Relaxed point defects in In4TeSe3 (R-3m)

Each is one defect in a periodic cell, named by the atoms that it adds and removes. Nearby atoms may have rearranged, and its site needn't be the most stable one. Unless it was free, the lattice is the bulk crystal's, which may come from another functional.

One In vacancy (In23Se18Te6, charge -1), relaxed in r2SCAN+rVV10:
47
Lattice="0 4.7271 -8.6256 0 -9.4543 -8.6256 -12.2815 7.0907 0" pbc="T T T"
In -0.034 -4.784 -15.904
In -6.161 -1.169 -15.896
Se -10.234 1.194 -14.627
Se -6.123 1.167 -14.611
Te -4.103 -2.388 -14.369
Te -4.072 2.39 -11.564
Se -4.135 -4.687 -11.342
Se -6.164 -1.164 -11.263
Se -2.071 -1.163 -11.319
Se -10.232 5.891 -11.304
Te -12.003 2.205 -10.916
Se -10.238 -0.914 -10.694
Se -8.418 2.218 -10.682
In -4.115 -2.342 -10.055
In -4.09 4.774 -10.05
In -10.258 8.221 -10.052
In -2.178 -5.903 -10.042
In -8.183 -2.41 -10.047
In -0.033 -2.255 -10.021
In -6.097 1.192 -10.026
In -2.02 1.171 -10.032
In -8.147 4.773 -10.037
In -10.234 1.168 -8.68
In -2.095 -5.908 -7.298
In -8.157 -2.479 -7.295
In -6.009 1.181 -7.281
In -4.099 4.678 -7.252
In -12.28 4.763 -7.268
In -8.163 4.775 -7.28
In -10.211 8.319 -7.254
In -4.076 -2.383 -7.248
In -2.038 1.193 -7.204
Se -12.049 0.145 -6.674
Se -10.23 3.263 -6.629
Te -8.474 0.162 -6.426
Se -2.023 -3.561 -6.045
Se -4.06 -0.037 -5.969
Se -6.138 3.526 -6.028
Se -2.064 3.548 -5.953
Se -8.196 7.129 -5.998
Te -12.221 7.105 -5.69
Te -8.248 4.701 -2.997
Se -6.117 1.183 -2.728
Se -2.055 1.197 -2.654
Se -12.27 4.682 -2.69
In -6.149 3.536 -1.472
In -0.029 -0.058 -1.41

One In vacancy (In23Se18Te6, charge -3), relaxed in r2SCAN+rVV10:
47
Lattice="0 4.7271 -8.6256 0 -9.4543 -8.6256 -12.2815 7.0907 0" pbc="T T T"
In -0.038 -4.705 -15.855
In -6.166 -1.166 -15.899
Se -12.193 4.741 -14.809
Se -10.238 1.175 -14.657
Se -6.127 1.17 -14.663
Te -4.115 -2.384 -14.403
Te -4.088 2.378 -11.523
Se -4.097 -4.7 -11.275
Se -2.07 -1.168 -11.298
Te -12.139 2.281 -11.35
Se -10.241 5.914 -11.291
Se -6.18 -1.153 -11.233
Se -10.27 -1.116 -11.135
Se -8.282 2.342 -11.099
In -0.014 -2.375 -10.068
In -4.117 -2.332 -10.052
In -8.143 4.724 -10.097
In -4.078 4.786 -10.053
In -10.262 8.234 -10.057
In -2.03 -5.88 -10.039
In -8.272 -2.318 -10.017
In -6.214 1.235 -10.018
In -2.023 1.161 -10.042
In -10.2 1.138 -8.745
In -1.97 -5.973 -7.261
In -4.065 -2.392 -7.258
In -2.067 1.173 -7.254
In -12.202 4.691 -7.289
In -8.228 4.749 -7.308
In -4.109 4.675 -7.268
In -10.215 8.31 -7.267
In -8.192 -2.318 -7.23
In -6.179 1.14 -7.237
Se -10.195 3.431 -6.268
Se -2.007 -3.569 -6.073
Se -6.156 3.545 -6.067
Se -4.08 -0.028 -6.032
Se -2.093 3.506 -6.007
Se -8.19 7.125 -6.033
Te -8.292 0.06 -5.854
Te -12.267 7.092 -5.762
Te -8.203 4.732 -2.92
Se -0.005 -2.396 -2.663
Se -6.086 1.226 -2.702
Se -2.036 1.192 -2.634
In -6.118 3.548 -1.435
In -12.243 7.078 -1.399

One In vacancy (In23Se18Te6, charge -2, atomic moments summing to 0.7 μB), relaxed in r2SCAN+rVV10:
47
Lattice="0 4.7271 -8.6256 0 -9.4543 -8.6256 -12.2815 7.0907 0" pbc="T T T"
In -0.045 -4.757 -15.875
In -6.169 -1.166 -15.899
Se -10.239 1.184 -14.632
Se -6.114 1.164 -14.626
Te -4.123 -2.39 -14.382
Te -4.07 2.385 -11.551
Se -4.123 -4.69 -11.315
Se -2.076 -1.162 -11.319
Se -10.233 5.9 -11.31
Se -6.172 -1.161 -11.249
Te -12.077 2.243 -11.119
Se -10.251 -1.01 -10.875
Se -8.34 2.28 -10.865
In -4.116 -2.337 -10.056
In -0.027 -2.3 -10.053
In -8.138 4.758 -10.072
In -4.082 4.781 -10.058
In -10.26 8.22 -10.058
In -2.125 -5.894 -10.038
In -8.215 -2.384 -10.028
In -6.13 1.21 -10.018
In -2.019 1.164 -10.037
In -10.224 1.176 -8.689
In -2.053 -5.942 -7.276
In -8.165 -2.423 -7.26
In -4.066 -2.391 -7.252
In -6.067 1.161 -7.257
In -12.251 4.744 -7.286
In -4.108 4.676 -7.263
In -8.185 4.78 -7.298
In -10.214 8.319 -7.259
In -2.054 1.183 -7.225
Se -12.123 0.079 -6.451
Se -10.211 3.361 -6.471
Te -8.395 0.118 -6.182
Se -2.012 -3.565 -6.057
Se -4.061 -0.041 -5.987
Se -6.148 3.536 -6.045
Se -2.09 3.524 -5.972
Se -8.196 7.135 -6.007
Te -12.243 7.106 -5.719
Te -8.229 4.708 -2.971
Se -6.096 1.207 -2.727
Se -12.276 4.68 -2.683
Se -2.042 1.194 -2.646
In -6.137 3.541 -1.46
In -0.002 -0.051 -1.4

One Te vacancy (In24Se18Te5, charge +2), relaxed in r2SCAN+rVV10:
47
Lattice="0 4.7271 -8.6256 0 -9.4543 -8.6256 -12.2815 7.0907 0" pbc="T T T"
In -6.165 -1.176 -15.898
In -12.28 2.319 -15.896
Se -6.161 1.16 -14.663
Se -10.243 1.166 -14.646
Se -12.28 4.652 -14.554
Te -4.15 -2.423 -14.351
Te -4.107 2.384 -11.581
Se -4.027 -4.725 -11.292
Se -6.128 -1.172 -11.303
Se -2.002 -1.207 -11.279
Se -10.242 -1.087 -11.297
Se -8.258 2.367 -11.297
Se -10.283 5.882 -11.278
In -8.17 -2.334 -10.069
In -6.153 1.174 -10.069
In -2.03 1.219 -10.068
In -4.114 4.761 -10.069
In -10.254 8.312 -10.074
In -4.093 -2.352 -10.037
In -8.186 4.74 -10.041
In -2.381 -6.073 -9.798
In -0.002 -2 -9.818
In -9.898 1.014 -9.801
In -8.21 -2.421 -7.277
In -4.126 -2.365 -7.252
In -6.115 1.182 -7.274
In -2.082 1.196 -7.275
In -8.158 4.725 -7.254
In -4.073 4.67 -7.277
In -10.201 8.284 -7.279
In 0 -2.445 -7.052
In -2.013 -5.92 -7.029
In -10.263 1.169 -7.031
Se -4.09 -0.003 -6.037
Se -6.122 3.522 -6.042
Se -2.037 3.534 -6.02
Se -8.19 7.089 -6.041
Se -2.086 -3.548 -5.943
Se -10.195 3.54 -5.943
Te -0.001 0.03 -5.759
Te -8.127 -0.062 -5.724
Te -8.175 4.748 -2.961
Se -0.003 -2.316 -2.678
Se -6.154 1.194 -2.683
Se -2.04 1.28 -2.669
In 0 0.049 -1.429
In -6.134 3.537 -1.441

One Te vacancy (In24Se18Te5, charge -2), relaxed in r2SCAN+rVV10:
47
Lattice="0 4.7271 -8.6256 0 -9.4543 -8.6256 -12.2815 7.0907 0" pbc="T T T"
In -0.018 -4.653 -15.866
In -6.126 -1.178 -15.842
Se -6.179 1.202 -14.65
Se -10.273 1.213 -14.602
Se -0.038 -2.364 -14.549
Te -4.136 -2.385 -14.251
Te -4.08 2.283 -11.429
Se -10.107 6.05 -11.302
Se -3.833 -4.793 -11.177
Se -1.88 -1.308 -11.216
Se -6.087 -1.192 -11.187
Se -10.282 -1.006 -11.194
Se -8.396 2.356 -11.2
In -11.042 1.591 -10.171
In -11.955 4.377 -10.249
In -1.607 -6.058 -10.085
In -6.309 1.199 -10.054
In -3.971 -2.405 -10
In -8.243 -2.227 -10.034
In -1.942 1.038 -9.992
In -8.196 4.72 -10.041
In -4.072 4.707 -9.956
In -10.196 8.279 -9.947
In -0.009 -2.343 -7.4
In -10.432 1.299 -7.398
In -2.096 -5.946 -7.273
In -8.241 -2.366 -7.256
In -6.168 1.21 -7.28
In -4.059 -2.399 -7.209
In -2.044 1.164 -7.201
In -8.256 4.711 -7.235
In -4.105 4.716 -7.17
In -10.259 8.292 -7.165
Se -2.017 -3.564 -6.002
Se -4.141 0.006 -6.035
Se -6.17 3.536 -6
Se -2.034 3.537 -5.994
Se -10.281 3.587 -5.971
Se -8.185 7.104 -6.013
Te -8.308 0.07 -5.86
Te -0.012 -0.026 -5.669
Te -8.097 4.768 -2.799
Se -2.092 1.046 -2.664
Se -6.084 1.163 -2.587
Se -12.234 4.7 -2.575
In -5.939 3.535 -1.382
In -12.255 7.115 -1.421

One Te vacancy (In24Se18Te5, charge -4), relaxed in r2SCAN+rVV10:
47
Lattice="0 4.7271 -8.6256 0 -9.4543 -8.6256 -12.2815 7.0907 0" pbc="T T T"
In -0.001 -4.68 -15.776
In -6.137 -1.227 -15.742
Se -6.144 1.161 -14.576
Se -0.001 -2.379 -14.526
Se -10.273 1.134 -14.523
Te -4.163 -2.403 -14.14
Te -4.107 2.512 -11.357
In -0.001 -3.153 -11.234
Se -10.29 -1.114 -11.231
Se -2.158 -1.051 -11.21
Se -8.129 2.436 -11.161
Se -10.116 6.039 -11.233
Se -4.146 -4.658 -11.148
Se -6.233 -1.072 -11.129
In -1.605 -5.541 -10.225
In -10.676 1.542 -10.246
In -4.11 -2.277 -9.995
In -2.046 1.206 -9.954
In -8.173 4.812 -10.006
In -10.235 8.286 -9.957
In -8.307 -2.161 -9.892
In -6.192 1.266 -9.897
In -3.97 4.939 -9.882
In -0.001 -2.839 -8.015
In -2.141 -6.087 -7.388
In -10.151 1.009 -7.399
In -4.045 -2.43 -7.207
In -2.046 1.163 -7.183
In -8.245 4.656 -7.218
In -10.238 8.247 -7.187
In -8.22 -2.36 -7.097
In -6.14 1.133 -7.12
In -4.061 4.737 -7.087
Se -1.996 -3.637 -6.145
Te -0.004 -0.369 -6.065
Se -10.289 3.452 -6.143
Se -6.143 3.522 -5.959
Se -8.215 7.049 -5.957
Se -4.068 -0.037 -5.948
Se -2.006 3.503 -5.891
Te -8.123 -0.042 -5.53
Te -8.174 4.867 -2.738
Se -1.989 1.257 -2.599
Se -6.042 1.292 -2.502
Se -12.279 4.768 -2.526
In -6.09 3.626 -1.27
In -12.28 7.173 -1.341

One Te vacancy (In24Se18Te5, charge -3, atomic moments summing to 0.6 μB), relaxed in r2SCAN+rVV10:
47
Lattice="0 4.7271 -8.6256 0 -9.4543 -8.6256 -12.2815 7.0907 0" pbc="T T T"
In -0.002 -4.687 -15.791
In -6.122 -1.191 -15.788
Se -6.148 1.175 -14.584
Se 0.001 -2.376 -14.521
Se -10.274 1.15 -14.536
Te -4.127 -2.388 -14.211
Te -4.15 2.466 -11.393
Se -10.144 6.03 -11.251
In -0.004 -3.053 -11.176
Se -10.275 -1.153 -11.23
Se -2.142 -1.056 -11.243
Se -3.955 -4.684 -11.133
Se -6.202 -1.108 -11.142
Se -8.322 2.407 -11.14
In -1.518 -5.738 -10.124
In -10.759 1.349 -10.129
In -4.065 -2.289 -9.984
In -2.052 1.2 -9.967
In -6.281 1.257 -9.954
In -8.213 4.802 -9.996
In -10.23 8.283 -9.969
In -8.267 -2.22 -9.922
In -4.017 4.876 -9.916
In -0.005 -2.699 -7.922
In -2.086 -5.974 -7.303
In -10.197 1.118 -7.307
In -4.053 -2.406 -7.195
In -6.155 1.166 -7.171
In -2.047 1.175 -7.191
In -8.231 4.68 -7.207
In -10.236 8.263 -7.194
In -8.225 -2.374 -7.129
In -4.058 4.723 -7.123
Se -1.997 -3.573 -6.081
Se -10.288 3.519 -6.086
Te -0.002 -0.291 -5.993
Se -4.095 -0.004 -5.977
Se -6.135 3.534 -5.966
Se -8.186 7.082 -5.986
Se -2.009 3.515 -5.907
Te -8.154 -0.028 -5.597
Te -8.132 4.821 -2.767
Se -2.009 1.215 -2.601
Se -12.28 4.748 -2.553
Se -6.075 1.262 -2.519
In -0.001 0.035 -1.356
In -5.996 3.623 -1.32

One Se vacancy (In24Se17Te6, charge +2), relaxed in r2SCAN+rVV10:
47
Lattice="0 4.7271 -8.6256 0 -9.4543 -8.6256 -12.2815 7.0907 0" pbc="T T T"
In -0.023 -4.721 -15.886
In -6.135 -1.169 -15.88
Se -12.279 4.738 -14.665
Se -10.237 1.206 -14.644
Se -6.163 1.166 -14.646
Te -4.08 -2.382 -14.399
Te -4.067 2.362 -11.559
Te -12.244 2.475 -11.569
Se -4.119 -4.721 -11.32
Se -6.166 -1.187 -11.342
Se -2.063 -1.162 -11.282
Se -10.229 -1.132 -11.31
Se -8.14 2.388 -11.302
In -2.088 -5.886 -10.08
In -4.163 -2.373 -10.059
In -8.201 -2.298 -10.061
In -6.109 1.123 -10.056
In -10.195 1.216 -10.068
In -4.022 4.749 -10.055
In -2.034 1.181 -10.011
In -0.369 -2.491 -9.837
In -7.767 4.518 -9.847
In -10.283 8.644 -9.824
In -2.022 -5.919 -7.288
In -8.18 -2.392 -7.269
In -4.122 -2.375 -7.256
In -6.117 1.148 -7.259
In -10.257 1.157 -7.296
In -4.069 4.689 -7.264
In -2.096 1.194 -7.234
In -0.012 -2.394 -7.07
In -8.181 4.71 -7.077
In -10.219 8.241 -7.053
Se -2.091 -3.594 -6.007
Se -4.099 -0.025 -6.008
Se -10.238 3.488 -5.99
Se -6.091 3.496 -6.007
Se -2.042 3.536 -6.009
Se -8.145 7.087 -5.957
Te -8.209 -0.005 -5.758
Te -0.051 0.003 -5.67
Te -8.228 4.669 -2.902
Se -6.111 1.182 -2.675
Se -2.05 1.238 -2.71
Se 0.001 -2.34 -2.63
In -0.015 0.101 -1.433
In -6.103 3.528 -1.405

One Se vacancy (In24Se17Te6, charge -2), relaxed in r2SCAN+rVV10:
47
Lattice="0 4.7271 -8.6256 0 -9.4543 -8.6256 -12.2815 7.0907 0" pbc="T T T"
In -6.189 -1.219 -15.842
In -12.245 2.364 -15.806
Se -6.104 1.165 -14.66
Se -10.225 1.163 -14.564
Se -12.248 4.762 -14.626
Te -4.046 -2.338 -14.368
Te -4.161 2.352 -11.463
Te -12.246 2.584 -11.436
Se -8.148 2.183 -11.298
Se -4.17 -4.734 -11.219
Se -6.186 -1.259 -11.172
Se -10.285 -1.195 -11.214
Se -1.933 -1.187 -11.195
In -8.605 4.644 -10.201
In -11.546 5.249 -10.191
In -10.236 1.187 -10.052
In -10.629 7.975 -10.149
In -2.054 -5.793 -10.026
In -8.276 -2.445 -9.993
In -4.023 -2.342 -10.049
In -2.047 1.158 -10.029
In -4.203 4.77 -9.988
In -6.198 1.111 -9.944
In -8.057 4.65 -7.352
In -12.09 4.766 -7.437
In -4.04 -2.368 -7.266
In -10.233 1.243 -7.262
In -10.183 8.303 -7.342
In -1.981 -5.852 -7.246
In -8.205 -2.425 -7.204
In -6.093 1.201 -7.154
In -2.001 1.167 -7.237
In -4.095 4.679 -7.196
Se -1.905 -3.468 -6.121
Se -4.05 -0.022 -5.993
Se -10.183 3.535 -5.991
Se -2.025 3.531 -5.992
Se -8.199 7.049 -6.005
Se -6.055 3.502 -5.866
Te -8.21 -0.018 -5.716
Te -12.229 7.084 -5.743
Te -8.369 4.582 -2.815
Se -0.153 -2.203 -2.652
Se -6.268 1.128 -2.576
Se -2.128 1.274 -2.555
In -6.21 3.476 -1.375
In -0.079 0.063 -1.342

One Se vacancy (In24Se17Te6, charge -4), relaxed in r2SCAN+rVV10:
47
Lattice="0 4.7271 -8.6256 0 -9.4543 -8.6256 -12.2815 7.0907 0" pbc="T T T"
In -6.251 -1.242 -15.888
In -12.27 2.325 -15.831
Se -10.274 0.877 -14.914
Se -6.208 1.117 -14.606
Se -12.267 4.698 -14.549
Te -4.16 -2.394 -14.327
Te -12.225 2.496 -11.436
Te -4.14 2.462 -11.359
Se -10.238 -1.096 -11.169
Se -8.169 2.341 -11.21
In -10.302 7.513 -11.226
Se -4.016 -4.626 -11.103
Se -6.101 -1.084 -11.065
Se -2.074 -1.132 -11.149
In -8.595 5.052 -10.364
In -11.844 5.166 -10.07
In -8.197 -2.311 -9.979
In -1.963 1.238 -9.999
In -10.193 1.267 -9.952
In -1.957 -5.711 -9.861
In -4.03 -2.28 -9.868
In -6.208 1.28 -9.869
In -4.087 4.875 -9.91
In -10.196 7.903 -8.011
In -8.126 4.565 -7.451
In -0.19 -2.634 -7.312
In -8.264 -2.47 -7.214
In -1.991 1.133 -7.211
In -10.269 1.244 -7.158
In -2.034 -5.842 -7.069
In -4.071 -2.439 -7.079
In -6.113 1.184 -7.089
In -4.113 4.634 -7.141
Se -8.274 7.015 -6.17
Se -2.027 3.502 -5.954
Se -4.053 -0.025 -5.935
Se -10.254 3.527 -5.909
Te -12.162 7.002 -5.91
Se -6.072 3.474 -5.83
Te -8.237 -0.082 -5.67
Se -2.195 -3.629 -5.649
Te -8.04 4.923 -2.982
Se -0.074 -2.186 -2.622
Se -6.018 1.262 -2.604
Se -2.047 1.374 -2.474
In -0.023 0.076 -1.355
In -6.155 3.597 -1.423

One Se vacancy (In24Se17Te6, charge -3, atomic moments summing to 0.6 μB), loosely relaxed in r2SCAN+rVV10:
47
Lattice="0 4.7271 -8.6256 0 -9.4543 -8.6256 -12.2815 7.0907 0" pbc="T T T"
In -6.222 -1.217 -15.855
In -12.253 2.33 -15.844
Se -10.238 0.975 -14.824
Se -6.148 1.153 -14.615
Se -12.264 4.71 -14.594
Te -4.101 -2.357 -14.34
Te -12.246 2.465 -11.451
Te -4.158 2.404 -11.385
Se -4.095 -4.671 -11.162
Se -2.001 -1.163 -11.16
Se -10.255 -1.138 -11.177
Se -8.177 2.283 -11.221
Se -6.134 -1.13 -11.13
In -10.451 7.64 -10.934
In -8.654 4.85 -10.207
In -11.767 5.061 -10.119
In -8.209 -2.333 -9.972
In -4.043 -2.299 -9.962
In -10.213 1.215 -9.968
In -1.979 1.207 -10.006
In -2.032 -5.784 -9.949
In -6.217 1.22 -9.879
In -4.158 4.828 -9.942
In -10.183 8.076 -7.843
In -8.054 4.607 -7.35
In -12.246 4.654 -7.3
In -2.01 -5.856 -7.161
In -8.217 -2.424 -7.197
In -4.061 -2.401 -7.175
In -10.247 1.246 -7.173
In -1.989 1.157 -7.216
In -4.101 4.662 -7.159
In -6.104 1.205 -7.09
Se -8.248 7.05 -6.11
Se -4.041 -0.024 -5.96
Se -2.019 3.525 -5.973
Se -2.038 -3.545 -5.894
Se -10.209 3.528 -5.898
Se -6.035 3.489 -5.803
Te -12.154 7.102 -5.832
Te -8.222 -0.043 -5.654
Te -8.168 4.825 -2.911
Se -0.15 -2.178 -2.696
Se -6.187 1.198 -2.539
Se -2.104 1.312 -2.531
In -0.056 0.054 -1.371
In -6.192 3.563 -1.389

One interstitial In atom (In25Se18Te6, charge +3), relaxed in r2SCAN+rVV10:
49
Lattice="0 4.7271 -8.6256 0 -9.4543 -8.6256 -12.2815 7.0907 0" pbc="T T T"
In -6.076 -1.231 -16.045
In -0.069 -4.67 -15.824
Se -10.152 1.089 -14.699
Se -6.218 1.092 -14.703
Se -0.047 -2.374 -14.544
Te -4.132 -2.349 -14.37
In -8.183 -0.008 -12.945
Te -4.136 2.347 -11.517
Te -12.244 2.353 -11.516
Se -4.047 -4.719 -11.343
Se -2.043 -1.174 -11.27
Se -10.257 5.893 -11.329
Se -10.159 -1.095 -11.188
Se -6.221 -1.096 -11.182
Se -8.189 2.259 -11.131
In -10.29 8.27 -10.178
In -4.023 -2.426 -10.058
In -8.185 4.869 -10.057
In -2.048 -5.92 -10.026
In -8.192 -2.411 -9.993
In -2.05 1.168 -10.024
In -12.277 4.75 -10.024
In -4.1 4.745 -10.02
In -10.297 1.23 -9.849
In -6.082 1.232 -9.846
In -10.3 8.217 -7.411
In -8.187 -2.317 -7.266
In -2.043 -5.898 -7.235
In -4.024 -2.306 -7.204
In -2.044 1.192 -7.232
In -8.186 4.582 -7.205
In -12.276 4.705 -7.236
In -4.098 4.702 -7.231
In -10.286 1.181 -7.082
In -6.087 1.177 -7.078
Se -8.186 7.194 -6.135
Se -2.042 -3.554 -5.991
Se -2.05 3.535 -5.987
Se -4.044 -0.014 -5.918
Se -10.257 3.558 -5.931
Se -6.118 3.555 -5.928
Te -8.188 -0.049 -5.658
Te -12.242 7.099 -5.737
Te -8.194 4.774 -2.977
Se -0.051 -2.353 -2.712
Se -6.116 1.164 -2.707
Se -2.056 1.189 -2.641
In -6.093 3.543 -1.561
In -0.073 -0.059 -1.428

One interstitial In atom (In25Se18Te6, charge -1), relaxed in r2SCAN+rVV10:
49
Lattice="0 4.7271 -8.6256 0 -9.4543 -8.6256 -12.2815 7.0907 0" pbc="T T T"
In -6.138 -1.313 -16.05
In -0.067 -4.78 -15.856
Se -6.17 1.093 -14.801
Se -0.039 -2.374 -14.683
Se -10.265 1.125 -14.655
Te -4.093 -2.662 -14.64
In -4.095 0.012 -12.943
Te -12.219 2.463 -11.577
Se -4.095 -4.684 -11.338
Se -10.264 -1.125 -11.249
Se -8.149 2.369 -11.203
Te -4.093 2.672 -11.236
Se -10.201 5.963 -11.243
Se -6.166 -1.088 -11.099
Se -2.018 -1.089 -11.101
In -2.035 -5.96 -10.209
In -4.092 -2.388 -10.017
In -8.281 -2.314 -10.013
In -10.217 1.22 -10.019
In -12.185 4.774 -10.009
In -8.121 4.777 -10.035
In -10.251 8.311 -10.017
In -4.078 5.466 -9.889
In -6.138 1.314 -9.832
In -2.047 1.312 -9.837
In -2.049 -6.043 -7.428
In -4.103 4.008 -7.357
In -8.285 -2.418 -7.274
In -4.095 -2.34 -7.26
In -12.187 4.677 -7.269
In -10.256 1.138 -7.246
In -8.125 4.674 -7.22
In -10.219 8.226 -7.245
In -6.154 1.228 -7.05
In -2.033 1.23 -7.056
Se -2.019 -3.636 -6.176
Se -8.15 7.084 -6.054
Se -10.209 3.485 -6.023
Se -4.091 -0.049 -5.927
Te -8.255 -0.114 -5.702
Se -6.326 3.499 -5.72
Se -1.871 3.503 -5.732
Te -12.223 6.983 -5.693
Se -6.307 1.218 -2.895
Se -1.864 1.226 -2.922
Te -8.249 4.827 -2.949
Se -0.034 -2.361 -2.584
In -6.153 3.495 -1.579
In -0.064 0.051 -1.422

One interstitial In atom (In25Se18Te6, charge -3), loosely relaxed in r2SCAN+rVV10:
49
Lattice="0 4.7271 -8.6256 0 -9.4543 -8.6256 -12.2815 7.0907 0" pbc="T T T"
In -0.138 -4.689 -16.025
In -6.155 -1.296 -15.78
Se -12.267 4.757 -14.754
Se -5.914 1.12 -14.609
Se -10.625 1.357 -14.537
Te -3.871 -2.429 -14.413
In -8.32 -0.107 -13.168
Te -0.057 -4.633 -11.548
Se -10.588 -1.118 -11.461
Se -5.873 -1.134 -11.491
Te -4.191 2.448 -11.533
Se -4.215 -4.741 -11.277
Se -1.963 -1.147 -11.3
Se -10.239 6.038 -11.276
Se -8.232 2.431 -11.156
In -2.141 -5.857 -10.1
In -4.019 -2.365 -10.116
In -10.297 1.131 -10.058
In -2.036 1.243 -10.144
In -8.225 -1.794 -10.007
In -6.197 1.073 -10.046
In -12.21 4.826 -10.028
In -4.234 4.833 -10.039
In -8.272 4.888 -9.959
In -10.557 8.465 -9.943
In -8.282 -2.952 -7.413
In -1.886 1.154 -7.365
In -1.973 -5.873 -7.348
In -3.99 -2.405 -7.329
In -6.089 1.001 -7.285
In -10.135 1.061 -7.287
In -12.155 4.713 -7.265
In -4.165 4.659 -7.276
In -8.135 4.689 -7.157
In -9.704 8.443 -7.242
Se -1.942 -3.545 -6.093
Se -3.948 -0.053 -6.127
Se -6.105 3.337 -6.065
Se -2.109 3.489 -6.137
Se -10.186 3.425 -6.034
Te -8.128 -0.258 -5.87
Te -12.076 7.135 -5.879
Se -7.491 6.585 -5.508
Se -0.193 -2.273 -2.953
Se -2.252 1.266 -2.726
Te -8.33 4.917 -2.714
Se -6.257 1.285 -2.637
In -0.232 -0.027 -1.57
In -6.309 3.627 -1.315

One interstitial In atom (In25Se18Te6, charge -2, atomic moments summing to 0.5 μB), relaxed in r2SCAN+rVV10:
49
Lattice="0 4.7271 -8.6256 0 -9.4543 -8.6256 -12.2815 7.0907 0" pbc="T T T"
In -0.149 -4.682 -15.978
In -6.163 -1.259 -15.881
Se -0.065 -2.355 -14.66
Se -6.001 1.174 -14.738
Se -10.535 1.418 -14.518
Te -4.029 -2.394 -14.373
In -8.288 0.039 -13.05
Te -4.184 2.388 -11.576
Te -0.081 -4.72 -11.491
Se -1.967 -1.146 -11.352
Se -10.237 5.86 -11.444
Se -4.179 -4.696 -11.256
Se -10.391 -1.15 -11.227
Se -6.141 -1.186 -11.193
Se -8.225 2.366 -11.09
In -1.988 1.245 -10.169
In -8.289 -2.375 -10.066
In -3.986 -2.318 -10.062
In -12.222 4.81 -10.069
In -4.174 4.784 -10.063
In -10.629 8.264 -10.119
In -2.174 -5.887 -10.018
In -8.256 4.879 -10.016
In -10.335 1.186 -9.931
In -6.122 1.173 -9.948
In -9.59 8.571 -7.474
In -1.862 1.201 -7.379
In -2.033 -5.842 -7.255
In -8.309 -2.808 -7.345
In -3.908 -2.379 -7.286
In -4.126 4.681 -7.279
In -12.13 4.784 -7.29
In -10.221 1.078 -7.17
In -6.004 1.071 -7.194
In -8.125 4.587 -7.225
Se -3.872 -0.017 -6.077
Se -2.1 3.507 -6.081
Se -1.867 -3.505 -6.035
Se -6.07 3.429 -5.998
Se -10.207 3.462 -6.02
Te -11.954 7.25 -5.991
Te -8.1 -0.214 -5.869
Se -7.96 6.829 -5.853
Se -0.21 -2.192 -3.019
Te -8.313 4.681 -2.923
Se -6.193 1.218 -2.68
Se -2.196 1.267 -2.713
In -0.217 -0.035 -1.515
In -6.254 3.57 -1.403

One interstitial Te atom (In24Se18Te7, charge +2), relaxed in r2SCAN+rVV10:
49
Lattice="0 4.7271 -8.6256 0 -9.4543 -8.6256 -12.2815 7.0907 0" pbc="T T T"
In -6.208 -1.15 -15.914
In -12.205 2.328 -15.889
Se -10.235 1.149 -14.592
Se -6.134 1.137 -14.626
Se -12.185 4.561 -14.401
Te -4.232 -2.417 -14.316
In -2.312 -6.017 -12.024
Se -4.369 -4.595 -11.47
Te -4.167 2.386 -11.486
Te -12.236 2.422 -11.38
Se -10.195 -1.12 -11.25
Se -2.075 -1.094 -11.306
Se -8.192 2.381 -11.269
Se -10.267 5.947 -11.259
Se -6.15 -1.177 -11.208
In -2.033 1.27 -10.052
In -4.154 4.813 -10.069
In -8.182 -2.376 -9.993
In -4.052 -2.336 -10.029
In -0.065 -2.138 -9.993
In -6.177 1.172 -9.986
In -8.235 4.735 -10.014
In -10.279 8.315 -10.03
In -9.706 0.933 -9.687
Te -0.56 -5.997 -8.917
In -2.04 1.018 -7.28
In -4.186 4.727 -7.303
In -10.19 8.275 -7.263
In -8.19 -2.404 -7.201
In -4.108 -2.416 -7.234
In -6.141 1.147 -7.212
In -12.26 4.631 -7.235
In -8.209 4.728 -7.227
In -10.072 1.132 -6.929
In -2.008 -5.781 -6.466
Se -2.098 3.491 -6.136
Se -4.092 -0.042 -6.034
Se -6.15 3.525 -6.027
Se -8.179 7.093 -6.008
Se -10.239 3.54 -5.936
Se -2.034 -3.323 -5.785
Te -12.215 7.062 -5.762
Te -8.019 -0.135 -5.538
Se -2.11 0.91 -2.932
Te -8.224 4.748 -2.917
Se -6.195 1.201 -2.656
Se -0.001 -2.289 -2.622
In -0.008 0.137 -1.432
In -6.178 3.515 -1.424

One interstitial Te atom (In24Se18Te7, charge +4), loosely relaxed in r2SCAN+rVV10:
49
Lattice="0 4.7271 -8.6256 0 -9.4543 -8.6256 -12.2815 7.0907 0" pbc="T T T"
In -6.26 -1.112 -15.936
In -12.274 2.169 -15.843
Te -4.102 -2.402 -14.587
Se -10.163 1.147 -14.643
Se -6.154 1.176 -14.621
Se -12.227 4.674 -14.643
In -12.102 4.721 -11.916
In -4.361 -2.464 -11.735
Te -12.262 2.032 -11.646
Se -4.133 -5.003 -11.461
Te -4.129 2.41 -11.501
Se -6.423 -1 -11.438
Se -10 6.066 -11.442
Se -8.17 2.362 -11.259
Se -10.219 -1.138 -11.179
Se -2.098 -1.221 -10.958
In -2.102 -5.77 -9.978
In -8.196 -2.355 -9.994
In -10.14 1.213 -9.962
In -6.151 1.207 -9.965
In -8.198 4.68 -10.003
In -4.132 4.825 -10.01
In -10.233 8.257 -9.971
In -2.118 1.379 -9.915
Te -1.906 -2.451 -8.6
In -8.184 -2.349 -7.259
In -4.117 4.5 -7.273
In -1.918 -5.87 -7.234
In -2.093 1.094 -7.155
In -10.174 1.243 -7.195
In -6.151 1.191 -7.19
In -8.192 4.78 -7.226
In -10.172 8.233 -7.208
In -4.043 -2.268 -6.726
Se -6.179 3.537 -5.982
Se -2.072 3.504 -5.971
Se -8.157 7.104 -5.957
Se -4.127 0.135 -5.797
Se -10.003 3.446 -5.755
Te -8.173 -0.043 -5.702
Se -2.104 -3.804 -5.571
Te -12.262 7.402 -5.511
In -12.201 4.689 -5.369
Te -8.23 4.776 -2.903
Se -6.181 1.166 -2.623
Se -2.095 1.262 -2.553
Se -0.002 -2.324 -2.535
In -0.022 0.174 -1.358
In -6.201 3.516 -1.445
